Relaxed surfaces of Ge3Ti14N12 (P-6m2)

Miller indices refer to the conventional cell with roughly a = 3.0 Å, c = 39.5 Å. A slab's termination, or an adsorbate's site, needn't be the most stable one. Unless it was free, the lattice is the bulk crystal's, which may come from another functional.

A (0001) slab (3 Ge, 12 N and 14 Ti atoms), relaxed in r2SCAN:
29
Lattice="2.9984 0 0 -1.4992 2.5967 0 0 0 51.988" pbc="T T F"
Ge 1.499 0.866 7.134
Ti 0 1.731 9.395
N 0 0 10.52
Ti 1.499 0.866 11.745
N 0 1.731 12.981
Ti 0 0 14.219
N 1.499 0.866 15.424
Ti 0 1.731 16.643
N 0 0 17.87
Ti 1.499 0.866 19.082
N 0 1.731 20.314
Ti 0 0 21.548
N 1.499 0.866 22.761
Ti 0 1.731 23.914
Ge 0 0 25.994
Ti 0 1.731 28.074
N 1.499 0.866 29.227
Ti 0 0 30.44
N 0 1.731 31.674
Ti 1.499 0.866 32.906
N 0 0 34.118
Ti 0 1.731 35.345
N 1.499 0.866 36.564
Ti 0 0 37.769
N 0 1.731 39.007
Ti 1.499 0.866 40.243
N 0 0 41.468
Ti 0 1.731 42.593
Ge 1.499 0.866 44.854

A (10-16) slab (15 Ge, 60 N and 70 Ti atoms), relaxed in r2SCAN with the first 69 atoms held:
145
Lattice="2.9984 0 0 0 42.6683 0 0 0 28.8428" pbc="T T F"
Ti 1.499 8.388 11.57
N 1.499 32.25 11.631
Ti 0 10.981 11.657
Ti 1.499 13.583 11.748
Ti 0 16.121 11.813
Ge 0 20.887 11.823
Ti 1.499 23.071 11.75
Ti 0 30.803 11.994
Ti 1.499 38.516 12.23
Ge 0 40.772 12.185
N 1.499 29.351 12.354
N 1.499 1.434 12.561
N 0 4.026 12.648
N 0 37.126 12.614
N 1.499 6.626 12.738
Ti 0 27.895 12.713
N 0 9.209 12.821
N 1.499 11.808 12.911
N 0 14.399 12.998
Ti 1.499 35.68 12.977
N 1.499 26.436 13.07
N 0 34.217 13.333
Ge 1.499 17.673 13.352
Ti 0 24.977 13.427
Ti 1.499 32.752 13.688
Ti 0 2.248 13.81
N 1.499 23.529 13.789
Ti 1.499 42.396 13.751
Ti 1.499 4.859 13.905
Ti 0 7.44 13.987
N 0 31.302 14.049
Ti 1.499 10.033 14.074
Ti 0 12.635 14.165
Ti 1.499 15.172 14.231
Ge 1.499 19.939 14.241
Ti 0 22.123 14.168
Ti 1.499 29.855 14.411
Ti 0 37.568 14.647
Ge 1.499 39.824 14.602
N 0 28.403 14.771
N 0 0.486 14.978
N 1.499 36.178 15.031
N 1.499 3.078 15.066
Ti 1.499 26.947 15.13
N 0 5.678 15.155
N 1.499 8.261 15.239
N 0 10.86 15.329
N 1.499 13.451 15.415
Ti 0 34.732 15.394
N 0 25.487 15.487
Ge 0 16.725 15.769
Ti 1.499 24.028 15.845
N 1.499 33.269 15.75
Ti 0 31.804 16.105
Ti 1.499 1.3 16.228
N 0 22.58 16.207
Ti 0 41.448 16.169
Ti 0 3.911 16.322
Ti 1.499 6.492 16.405
Ti 0 9.085 16.492
N 1.499 30.354 16.466
Ti 1.499 11.687 16.583
Ti 0 14.224 16.648
Ti 1.499 21.175 16.585
Ge 0 18.991 16.658
Ti 0 28.907 16.829
Ge 0 38.876 17.019
Ti 1.499 36.62 17.064
N 1.499 27.455 17.189
Ge 0 42.562 7.306
Ti 1.499 40.293 7.539
N 0 38.943 7.725
N 0 11.007 8.202
N 1.499 13.684 8.264
Ti 1.499 37.542 8.274
N 0 16.371 8.43
N 0 36.057 8.489
Ti 1.499 1.567 8.868
Ti 1.499 11.931 8.982
Ti 1.499 34.64 8.986
Ti 0 4.14 9.081
Ti 0 14.499 9.1
Ti 1.499 6.769 9.205
Ti 0 9.446 9.209
N 0 33.173 9.163
Ti 1.499 16.987 9.353
Ti 1.499 31.767 9.691
Ge 1.499 41.752 9.711
N 0 30.264 9.899
Ti 0 39.446 9.851
N 0 2.352 10.081
N 1.499 4.955 10.198
N 1.499 38.046 10.21
N 0 7.549 10.304
N 1.499 10.16 10.43
Ti 1.499 28.854 10.416
N 0 12.762 10.513
N 1.499 15.37 10.591
N 0 27.369 10.614
Ti 0 36.617 10.594
Ge 0 18.691 10.797
N 1.499 35.148 10.913
Ti 1.499 25.954 11.122
N 0 24.443 11.318
Ti 0 33.676 11.276
Ti 0 0.668 11.353
Ti 1.499 3.179 11.355
Ti 0 5.78 11.473
N 1.499 42.176 17.395
N 0 2.121 17.47
N 0 35.257 17.499
N 1.499 4.722 17.552
Ti 0 26.022 17.552
N 0 7.331 17.674
Ti 1.499 33.751 17.695
N 1.499 9.923 17.763
N 0 12.529 17.891
N 1.499 24.556 17.91
Ti 0 23.094 18.232
N 0 32.332 18.204
Ge 1.499 15.743 18.275
Ti 1.499 30.849 18.407
N 1.499 21.658 18.615
Ti 1.499 40.545 18.6
Ti 0 5.435 18.771
Ti 1.499 8.117 18.765
Ti 0 0.376 18.879
Ti 0 10.742 18.875
N 0 29.44 18.923
Ti 1.499 2.947 18.994
Ti 0 20.254 18.955
Ti 1.499 13.313 19.129
Ge 1.499 18.03 19.123
Ti 1.499 27.936 19.13
N 0 41.15 19.531
N 1.499 1.189 19.715
N 0 26.532 19.661
N 0 3.871 19.776
Ti 1.499 25.069 19.838
N 0 23.643 20.335
Ti 1.499 22.156 20.554
Ge 0 14.856 20.719
N 0 20.753 21.095
Ti 1.499 19.403 21.302
Ge 0 17.214 21.559

A (10-18) slab (15 Ge, 60 N and 70 Ti atoms), relaxed in r2SCAN with the first 83 atoms held:
145
Lattice="2.9984 0 0 0 44.8261 0 0 0 29.6747" pbc="T T F"
Ti 0 35.442 11.582
N 1.499 0.142 11.68
Ti 0 16.955 11.683
Ge 1.499 11.859 11.948
N 1.499 15.477 11.886
Ti 1.499 37.941 11.913
Ti 1.499 30.545 11.952
N 0 2.716 12.05
Ti 0 14.039 12.111
N 0 29.122 12.184
Ge 0 32.793 12.151
Ti 0 40.527 12.288
N 1.499 5.283 12.415
Ti 1.499 27.645 12.389
N 0 26.152 12.585
Ti 1.499 43.084 12.649
Ti 1.499 24.658 12.78
N 1.499 36.063 12.884
Ti 0 0.826 13.015
N 0 23.177 12.982
Ge 0 8.499 13.121
Ti 1.499 21.7 13.187
N 0 38.631 13.25
Ti 1.499 3.403 13.386
N 0 20.217 13.388
Ti 1.499 18.73 13.588
N 1.499 41.205 13.62
Ti 0 5.918 13.725
N 0 17.241 13.785
Ti 1.499 34.238 13.883
Ti 1.499 15.752 13.984
N 0 43.764 13.981
Ge 0 10.656 14.249
N 0 14.273 14.187
Ti 0 36.737 14.214
Ti 0 29.342 14.253
N 1.499 1.513 14.351
Ti 1.499 12.835 14.412
N 1.499 27.918 14.485
Ge 1.499 31.589 14.452
Ti 1.499 39.323 14.589
N 0 4.079 14.716
Ti 0 26.441 14.69
N 1.499 24.949 14.886
Ti 0 41.88 14.95
Ti 0 23.454 15.081
N 0 34.859 15.185
N 1.499 21.973 15.283
Ti 1.499 44.448 15.316
Ge 1.499 7.296 15.422
Ti 0 20.496 15.488
N 1.499 37.427 15.551
Ti 0 2.199 15.687
N 1.499 19.013 15.689
Ti 0 17.527 15.889
N 0 40.002 15.921
Ti 1.499 4.715 16.026
N 1.499 16.038 16.086
Ti 0 33.035 16.184
Ti 0 14.549 16.285
N 1.499 42.561 16.282
Ge 1.499 9.453 16.55
N 1.499 13.07 16.488
Ti 1.499 35.534 16.515
Ti 1.499 28.138 16.554
N 0 0.309 16.652
Ti 0 11.632 16.713
N 0 26.715 16.786
Ge 0 30.386 16.753
Ti 0 38.12 16.89
N 1.499 2.876 17.017
Ti 1.499 25.238 16.991
N 0 23.746 17.187
Ti 1.499 40.677 17.251
Ti 1.499 22.251 17.382
N 1.499 33.656 17.486
N 0 20.77 17.584
Ti 0 43.245 17.617
Ge 0 6.092 17.723
Ti 1.499 19.293 17.789
N 0 36.224 17.852
Ti 1.499 0.996 17.988
N 0 17.81 17.99
N 0 31.458 7.518
Ti 1.499 32.822 7.479
Ge 0 35.106 7.5
Ti 1.499 30.008 7.914
N 0 28.508 7.969
N 0 25.571 8.333
Ti 1.499 27.048 8.315
N 0 22.612 8.749
Ti 1.499 24.123 8.711
N 0 19.68 9.147
Ti 1.499 21.157 9.112
Ti 1.499 36.608 9.234
N 0 16.727 9.519
Ti 1.499 18.237 9.51
N 0 1.223 9.569
Ge 0 13.041 9.561
Ti 0 31.731 9.687
Ti 0 39.13 9.736
Ge 1.499 34.042 9.792
N 1.499 3.882 9.922
Ti 1.499 15.386 9.857
N 1.499 30.3 9.893
Ti 0 28.84 10.123
Ti 1.499 41.73 10.125
N 1.499 27.343 10.281
Ti 1.499 2.06 10.445
N 0 6.546 10.403
Ti 0 44.39 10.403
Ti 0 25.838 10.489
N 0 37.255 10.53
N 1.499 24.378 10.698
Ti 0 4.598 10.845
Ti 0 22.909 10.896
N 1.499 39.828 10.929
N 1.499 21.426 11.09
Ti 0 19.955 11.306
N 0 42.391 11.299
Ti 1.499 7.041 11.389
N 1.499 18.464 11.5
Ti 1.499 16.33 18.055
N 1.499 38.795 18.2
Ti 0 3.499 18.293
N 0 14.865 18.42
Ti 1.499 13.354 18.48
Ti 1.499 31.893 18.499
N 0 41.372 18.599
Ge 0 8.315 18.898
Ti 1.499 10.52 18.923
N 0 11.899 18.871
N 1.499 43.932 18.967
Ti 0 34.344 19.055
N 0 1.673 19.34
Ti 1.499 36.88 19.448
N 0 32.386 19.491
Ti 0 39.373 19.487
Ti 1.499 42.031 19.773
N 1.499 35.056 19.979
Ge 1.499 4.973 20.157
Ti 0 44.601 20.173
N 0 37.716 20.325
Ti 1.499 2.31 20.566
Ge 0 3.943 22.237

A (10-17) slab (15 Ge, 60 N and 70 Ti atoms), relaxed in r2SCAN with the first 70 atoms held:
145
Lattice="2.9984 0 0 1.4992 43.6834 0 0 0 28.8343" pbc="T T F"
Ti 1.499 39.088 11.644
N 1.499 22.546 11.689
Ti 2.998 41.69 11.882
Ge 1.499 10.831 12.04
Ti 2.998 21.073 11.967
Ti 2.998 0.579 12.108
Ti 1.499 31.704 12.072
N 1.499 19.596 12.243
Ge 2.998 33.959 12.152
Ti 1.499 3.162 12.338
N 2.998 30.295 12.379
Ti 2.998 18.119 12.519
Ti 2.998 5.756 12.573
Ti 1.499 28.831 12.661
N 1.499 37.263 12.713
Ti 1.499 8.286 12.779
N 1.499 16.653 12.8
N 2.998 27.351 12.936
N 2.998 39.847 12.943
Ge 1.499 13.044 13.052
Ti 2.998 15.229 13.1
Ti 1.499 25.869 13.21
N 1.499 42.438 13.177
N 1.499 1.329 13.403
N 2.998 24.4 13.49
N 2.998 3.919 13.636
Ti 1.499 22.936 13.771
Ti 1.499 35.494 13.807
N 1.499 6.501 13.866
Ti 2.998 38.007 14.005
N 2.998 21.466 14.05
Ti 1.499 40.609 14.244
Ti 1.499 19.992 14.328
Ge 2.998 9.75 14.401
Ti 2.998 30.624 14.434
Ge 1.499 32.879 14.514
Ti 2.998 43.182 14.469
N 2.998 18.515 14.604
Ti 2.998 2.082 14.699
N 1.499 29.214 14.741
Ti 1.499 4.675 14.934
Ti 1.499 17.039 14.88
Ti 2.998 27.75 15.023
Ti 2.998 7.205 15.14
N 2.998 36.183 15.074
N 2.998 15.573 15.161
N 1.499 26.271 15.297
N 1.499 38.767 15.304
Ge 2.998 11.964 15.414
Ti 1.499 14.149 15.461
N 2.998 41.357 15.538
Ti 2.998 24.788 15.571
N 2.998 0.248 15.764
N 1.499 23.32 15.851
N 1.499 2.839 15.997
Ti 2.998 21.856 16.133
N 2.998 5.421 16.227
Ti 2.998 34.414 16.168
N 1.499 20.385 16.412
Ti 1.499 36.927 16.366
Ti 2.998 39.529 16.605
Ti 2.998 18.912 16.689
Ge 1.499 8.67 16.762
Ti 1.499 29.543 16.795
Ti 1.499 42.101 16.83
Ge 2.998 31.798 16.875
N 1.499 17.435 16.965
Ti 1.499 1.002 17.06
N 2.998 28.134 17.102
Ti 2.998 15.958 17.241
Ge 2.998 36.026 7.392
Ti 1.499 33.744 7.491
N 2.998 32.384 7.599
Ti 1.499 30.955 8.069
N 2.998 29.46 8.203
Ti 1.499 28.018 8.623
N 2.998 26.546 8.718
N 1.499 3.388 8.891
Ti 1.499 37.613 9.049
N 2.998 6.06 9.103
Ti 1.499 25.118 9.171
N 2.998 23.611 9.289
N 1.499 8.745 9.432
Ti 2.998 40.162 9.409
Ti 2.998 4.269 9.721
Ti 1.499 22.176 9.724
Ti 2.998 32.768 9.75
Ge 1.499 35.082 9.74
Ti 1.499 42.78 9.66
Ti 1.499 1.772 9.809
N 2.998 20.702 9.832
Ti 1.499 6.828 9.984
N 1.499 31.35 10.03
Ti 1.499 19.278 10.264
Ti 2.998 29.904 10.336
N 2.998 38.327 10.305
Ti 2.998 9.296 10.391
N 2.998 17.777 10.363
Ge 2.998 14.128 10.552
N 1.499 28.417 10.572
N 1.499 40.92 10.562
Ti 1.499 16.458 10.777
N 2.998 43.502 10.797
Ti 2.998 26.922 10.857
N 2.998 2.414 11.065
N 1.499 25.476 11.144
N 1.499 5.007 11.295
Ti 2.998 24.02 11.414
N 2.998 7.604 11.519
Ti 2.998 36.57 11.465
Ti 2.998 3.598 17.317
Ti 1.499 26.631 17.258
N 1.499 35.073 17.432
Ti 1.499 6.148 17.495
N 1.499 14.504 17.526
N 2.998 25.195 17.696
N 2.998 37.677 17.652
Ge 1.499 10.86 17.836
Ti 2.998 13.086 17.791
Ti 1.499 23.7 17.815
N 1.499 40.269 17.877
N 2.998 42.865 18.141
N 2.998 22.263 18.251
N 2.998 1.76 18.375
Ti 1.499 20.749 18.374
Ti 1.499 33.378 18.545
N 1.499 4.354 18.634
N 2.998 19.319 18.824
Ti 1.499 17.851 18.923
Ti 2.998 35.857 18.961
Ti 2.998 40.913 19.132
Ti 1.499 38.417 19.219
Ti 1.499 43.588 19.277
Ge 2.998 7.582 19.36
N 2.998 16.396 19.352
Ti 1.499 2.495 19.546
Ti 1.499 14.898 19.494
N 2.998 33.929 19.508
N 1.499 36.622 19.841
Ti 2.998 5.028 19.859
N 2.998 13.47 19.952
Ti 1.499 12.105 20.087
N 2.998 39.296 20.051
Ge 2.998 9.905 20.26
Ge 1.499 6.583 21.572

A (10-15) slab (15 Ge, 60 N and 70 Ti atoms), relaxed in r2SCAN with the first 72 atoms held:
145
Lattice="2.9984 0 0 1.4992 41.7901 0 0 0 29.2133" pbc="T T F"
Ti 1.499 26.987 11.587
Ti 2.998 19.253 11.791
N 1.499 33.335 11.841
Ge 1.499 17.077 11.991
N 2.998 25.558 12.031
Ti 2.998 9.781 12.338
Ti 1.499 12.318 12.256
Ti 2.998 31.912 12.286
Ti 1.499 7.178 12.398
Ti 1.499 2.003 12.527
Ti 2.998 4.585 12.461
Ti 1.499 24.125 12.473
Ti 1.499 41.181 12.584
N 1.499 30.472 12.726
Ti 2.998 38.662 12.671
N 2.998 22.689 12.914
Ti 2.998 29.03 13.166
Ti 1.499 21.253 13.355
N 1.499 10.668 13.538
N 2.998 8.076 13.602
N 1.499 27.603 13.61
N 2.998 2.893 13.729
N 1.499 5.476 13.663
Ge 2.998 13.957 13.703
Ge 2.998 36.143 13.669
N 1.499 0.292 13.789
N 2.998 19.828 13.8
Ti 1.499 33.893 13.845
N 1.499 39.489 13.852
Ti 2.998 26.18 14.055
Ti 1.499 18.447 14.26
N 2.998 32.528 14.309
Ge 2.998 16.27 14.459
N 1.499 24.751 14.499
Ti 2.998 11.511 14.725
Ti 1.499 8.974 14.806
Ti 1.499 31.105 14.754
Ti 1.499 3.778 14.929
Ti 2.998 6.371 14.866
Ti 2.998 23.318 14.941
Ti 2.998 1.197 14.996
Ti 1.499 37.855 15.139
Ti 2.998 40.374 15.052
N 2.998 29.666 15.195
N 1.499 21.882 15.382
Ti 1.499 28.224 15.634
Ti 2.998 20.446 15.824
N 2.998 9.861 16.006
N 2.998 4.669 16.131
N 1.499 7.27 16.07
N 2.998 26.796 16.078
Ge 1.499 35.336 16.137
N 1.499 2.086 16.197
Ge 1.499 13.15 16.171
N 1.499 19.021 16.269
Ti 2.998 33.087 16.313
N 2.998 38.683 16.321
N 1.499 41.276 16.258
Ti 1.499 25.373 16.524
Ti 2.998 17.64 16.728
N 1.499 31.721 16.777
Ge 1.499 15.464 16.927
N 2.998 23.944 16.967
Ti 1.499 10.705 17.193
Ti 2.998 30.298 17.223
Ti 1.499 5.565 17.334
Ti 2.998 8.168 17.274
Ti 2.998 2.971 17.397
Ti 1.499 22.511 17.409
Ti 1.499 0.39 17.464
Ti 1.499 39.568 17.52
Ti 2.998 37.048 17.608
Ti 2.998 33.301 7.52
N 1.499 31.989 7.776
Ti 2.998 30.581 8.396
N 1.499 29.147 8.646
Ge 2.998 37.746 8.675
Ti 1.499 35.49 8.826
N 1.499 7.006 8.946
N 2.998 9.681 8.854
N 1.499 12.374 8.864
Ti 2.998 27.801 9.241
N 2.998 34.143 9.349
N 1.499 26.312 9.533
Ti 1.499 10.544 9.641
Ti 2.998 7.974 9.672
Ti 2.998 13.042 9.75
Ti 1.499 32.73 9.841
Ti 1.499 5.507 10.043
Ti 2.998 24.932 10.13
Ti 1.499 0.222 10.24
Ti 2.998 2.838 10.196
Ti 1.499 39.453 10.165
N 2.998 31.244 10.273
N 1.499 23.472 10.407
Ti 1.499 29.796 10.734
Ti 2.998 22.093 10.998
N 2.998 11.499 11.08
Ge 1.499 14.826 11.093
Ge 1.499 36.973 11.076
N 1.499 3.682 11.245
N 2.998 6.29 11.22
N 1.499 8.89 11.152
N 2.998 28.397 11.151
N 2.998 1.095 11.306
N 1.499 20.593 11.282
N 2.998 40.284 11.339
Ti 2.998 34.69 11.364
N 1.499 28.812 17.623
N 2.998 21.085 17.854
Ti 2.998 27.386 17.987
Ti 1.499 19.652 18.261
N 1.499 9.084 18.531
N 2.998 1.271 18.644
N 1.499 3.883 18.614
N 2.998 6.475 18.555
N 1.499 26.014 18.584
Ge 2.998 12.314 18.729
N 2.998 18.236 18.726
Ge 2.998 34.49 18.682
N 2.998 40.459 18.714
Ti 1.499 32.189 18.776
N 1.499 37.839 18.79
Ti 2.998 24.531 18.874
Ti 1.499 16.853 19.147
N 2.998 31.114 19.076
Ge 2.998 14.646 19.442
N 1.499 23.157 19.482
Ti 1.499 7.358 19.618
Ti 2.998 4.731 19.66
Ti 2.998 9.938 19.723
Ti 1.499 2.056 19.819
Ti 2.998 21.708 19.752
Ti 1.499 36.291 20.108
Ti 2.998 38.805 20.222
Ti 1.499 41.377 20.186
N 1.499 20.315 20.332
Ti 2.998 18.847 20.632
N 1.499 0.554 20.914
N 2.998 36.961 20.992
N 1.499 39.664 21.008
Ge 1.499 11.569 21.22
N 1.499 17.474 21.254
Ti 2.998 16.141 21.538
Ge 1.499 13.972 21.923
